Relaxed structures: Im-3m W(110) on I-42d CuAlTe2(001)

15 cells of W(110) on 3 of CuAlTe2(001), with [1-1-5] along [110]; the film is strained by +4.3% and −1.6% in the plane and −0.9% along its normal. The learned potential PET-MAD placed the film on the substrate, for up to three pairs of terminations. DFT then relaxed up to 6 Å on each side of the interface, with the rest of the substrate held and the rest of the film rigid, and the same atoms of each slab alone.

The interface (Al21Cu21Te42W90), relaxed in r2SCAN+rVV10:
174
Lattice="6.0173 6.0173 0 -12.0345 6.0173 0 0 0 48" pbc="T T F"
Te -7.621 4.869 7.359
Te -1.604 4.869 7.359
Te 4.414 4.869 7.359
Cu -2.387 3.642 9.357
Cu 3.63 3.642 9.357
Cu -2.387 9.66 9.357
Al -6.56 5.573 9.452
Al -0.543 5.573 9.452
Al 5.474 5.573 9.452
Te -1.598 1.603 10.72
Te -4.499 4.511 10.678
Te 1.518 4.511 10.678
Te -7.615 7.62 10.72
Te -1.598 7.62 10.72
Te -4.499 10.528 10.678
Al -5.991 3.001 12.225
Al 0.026 3.001 12.225
Cu -9.042 6.016 12.177
Cu -3.025 6.016 12.177
Cu 2.993 6.016 12.177
Al -5.991 9.018 12.225
Te -7.522 4.566 13.707
Te -1.504 4.566 13.707
Te 4.513 4.566 13.707
Te -10.53 7.468 13.707
Te -4.513 7.468 13.707
Te 1.504 7.468 13.707
Cu 0 0 15.202
Al -3.009 3.009 15.202
Al 3.009 3.009 15.202
Cu -6.017 6.017 15.202
Cu 0 6.017 15.202
Al -3.009 9.026 15.202
Te -1.451 1.504 16.697
Te -4.566 4.513 16.697
Te 1.451 4.513 16.697
Te -7.468 7.522 16.697
Te -1.451 7.522 16.697
Te -4.566 10.53 16.697
Cu -6.017 3.009 18.192
Cu 0 3.009 18.192
Al -9.026 6.017 18.192
Al -3.009 6.017 18.192
Al 3.009 6.017 18.192
Cu -6.017 9.026 18.192
Te 1.504 1.558 19.687
Te -7.522 4.459 19.687
Te -1.504 4.459 19.687
Te -4.513 7.575 19.687
Te 1.504 7.575 19.687
Te -7.522 10.477 19.687
Al 0 0 21.182
Cu -3.009 3.009 21.182
Cu 3.009 3.009 21.182
Al -6.017 6.017 21.182
Al 0 6.017 21.182
Cu -3.009 9.026 21.182
Te -1.558 1.504 22.677
Te -4.459 4.513 22.677
Te 1.558 4.513 22.677
Te -7.575 7.522 22.677
Te -1.558 7.522 22.677
Te -4.459 10.53 22.677
Cu -9.002 5.96 24.13
Al -5.983 2.994 24.172
Al -0.062 3.128 24.163
Cu -3.078 6.062 24.169
Al -6.052 9.114 24.17
Cu 3.026 5.979 24.261
Te 1.199 1.251 25.486
Te -7.555 4.444 25.597
Te -1.462 4.759 25.7
Te -4.507 7.601 25.659
Te 1.583 7.568 25.805
Te -7.613 10.368 25.779
Al -2.628 2.97 27.328
Al -2.342 8.478 27.283
Cu -0.23 6.699 27.539
Te 1.525 4.178 27.646
Al -9.31 7.471 27.645
Cu -6.908 8.33 27.592
Te -4.569 10.481 27.64
Cu -0.442 1.304 27.657
Te -4.862 5.041 27.674
W -7.308 6.545 29.636
W -2.016 2.094 29.709
W 0.767 2.491 29.728
W -3.168 4.477 29.738
W -0.455 4.93 29.685
W 5.149 5.713 29.736
W -4.453 6.93 29.718
W -1.66 7.341 29.655
W 1.167 7.74 29.699
W -8.456 8.987 29.701
W -2.858 9.696 29.731
W -6.171 4.076 29.799
W 2.44 5.415 29.816
W -10.084 6.117 29.765
W -5.693 9.327 29.806
W -0.049 1.102 31.907
W -4.059 3.122 31.889
W -1.223 3.534 31.909
W 1.555 3.935 31.915
W -8.09 5.128 31.916
W -5.273 5.526 31.876
W -2.454 5.925 31.899
W 0.346 6.336 31.863
W -9.263 7.556 31.906
W -6.498 7.903 31.904
W -3.67 8.328 31.91
W -0.876 8.721 31.924
W -7.668 10.349 31.922
W -4.865 10.737 31.946
W 3.18 6.759 31.955
W -2.053 2.128 34.121
W 0.756 2.525 34.122
W -6.065 4.121 34.117
W -3.264 4.53 34.108
W -0.451 4.927 34.116
W 2.35 5.335 34.12
W 5.169 5.73 34.131
W -10.082 6.132 34.125
W -7.274 6.525 34.114
W -4.465 6.929 34.115
W -1.653 7.327 34.116
W 1.147 7.736 34.122
W -8.474 8.939 34.118
W -5.67 9.335 34.124
W -2.858 9.741 34.121
W -0.051 1.116 36.334
W -4.062 3.122 36.334
W -1.254 3.523 36.334
W 1.554 3.925 36.334
W -8.074 5.128 36.334
W -5.266 5.529 36.334
W -2.458 5.93 36.334
W 0.351 6.331 36.334
W 3.159 6.732 36.334
W -9.277 7.535 36.334
W -6.469 7.936 36.334
W -3.661 8.337 36.334
W -0.853 8.738 36.334
W -7.673 10.343 36.334
W -4.864 10.744 36.334
W -2.056 2.123 38.544
W 0.752 2.525 38.544
W -6.068 4.129 38.544
W -3.26 4.53 38.544
W -0.452 4.931 38.544
W 2.357 5.333 38.544
W 5.165 5.734 38.544
W -10.079 6.135 38.544
W -7.271 6.536 38.544
W -4.463 6.937 38.544
W -1.655 7.338 38.544
W 1.153 7.74 38.544
W -8.475 8.943 38.544
W -5.667 9.344 38.544
W -2.858 9.745 38.544
W -0.052 1.125 40.666
W -4.064 3.131 40.666
W -1.255 3.532 40.666
W 1.553 3.933 40.666
W -8.075 5.137 40.666
W -5.267 5.538 40.666
W -2.459 5.939 40.666
W 0.349 6.34 40.666
W 3.157 6.741 40.666
W -9.278 7.543 40.666
W -6.47 7.945 40.666
W -3.662 8.346 40.666
W -0.854 8.747 40.666
W -7.674 10.351 40.666
W -4.866 10.753 40.666

The strained slab of Im-3m W(110) alone (W90), relaxed in r2SCAN+rVV10:
90
Lattice="6.0173 6.0173 0 -12.0345 6.0173 0 0 0 24" pbc="T T F"
W -2.042 2.116 6.561
W 0.767 2.518 6.561
W -6.053 4.122 6.561
W -3.245 4.523 6.561
W -0.436 4.925 6.561
W 2.371 5.326 6.561
W 5.18 5.727 6.561
W -10.065 6.128 6.56
W -7.256 6.529 6.561
W -4.449 6.93 6.561
W -1.64 7.332 6.561
W 1.168 7.733 6.56
W -8.459 8.937 6.561
W -5.651 9.338 6.56
W -2.846 9.738 6.561
W -0.033 1.113 8.684
W -4.045 3.119 8.684
W -1.237 3.52 8.684
W 1.571 3.921 8.684
W -8.057 5.124 8.684
W -5.249 5.524 8.684
W -2.441 5.926 8.684
W 0.367 6.327 8.684
W 3.176 6.729 8.684
W -9.26 7.531 8.684
W -6.452 7.932 8.684
W -3.645 8.333 8.684
W -0.837 8.734 8.684
W -7.655 10.339 8.684
W -4.847 10.741 8.685
W -2.04 2.115 10.896
W 0.768 2.515 10.896
W -6.052 4.12 10.896
W -3.244 4.521 10.896
W -0.435 4.923 10.896
W 2.372 5.324 10.896
W 5.181 5.725 10.896
W -10.064 6.126 10.896
W -7.255 6.527 10.896
W -4.447 6.928 10.896
W -1.64 7.329 10.896
W 1.169 7.731 10.895
W -8.459 8.934 10.896
W -5.651 9.335 10.896
W -2.842 9.736 10.896
W -0.035 1.112 13.108
W -4.046 3.118 13.108
W -1.238 3.519 13.108
W 1.57 3.92 13.108
W -8.057 5.123 13.108
W -5.25 5.525 13.108
W -2.441 5.926 13.108
W 0.367 6.327 13.108
W 3.175 6.728 13.108
W -9.261 7.53 13.108
W -6.453 7.932 13.108
W -3.645 8.333 13.108
W -0.837 8.734 13.108
W -7.656 10.338 13.108
W -4.848 10.74 13.108
W -2.04 2.119 15.318
W 0.768 2.52 15.318
W -6.052 4.125 15.318
W -3.244 4.526 15.318
W -0.435 4.927 15.318
W 2.373 5.328 15.318
W 5.181 5.729 15.318
W -10.063 6.131 15.318
W -7.255 6.532 15.318
W -4.447 6.933 15.318
W -1.639 7.334 15.318
W 1.169 7.735 15.318
W -8.458 8.939 15.318
W -5.65 9.34 15.318
W -2.842 9.741 15.318
W -0.036 1.121 17.44
W -4.047 3.126 17.44
W -1.239 3.528 17.44
W 1.569 3.929 17.44
W -8.059 5.132 17.44
W -5.251 5.533 17.44
W -2.443 5.934 17.44
W 0.365 6.336 17.44
W 3.173 6.737 17.44
W -9.262 7.539 17.44
W -6.454 7.94 17.44
W -3.646 8.341 17.44
W -0.838 8.742 17.44
W -7.658 10.347 17.44
W -4.85 10.748 17.44
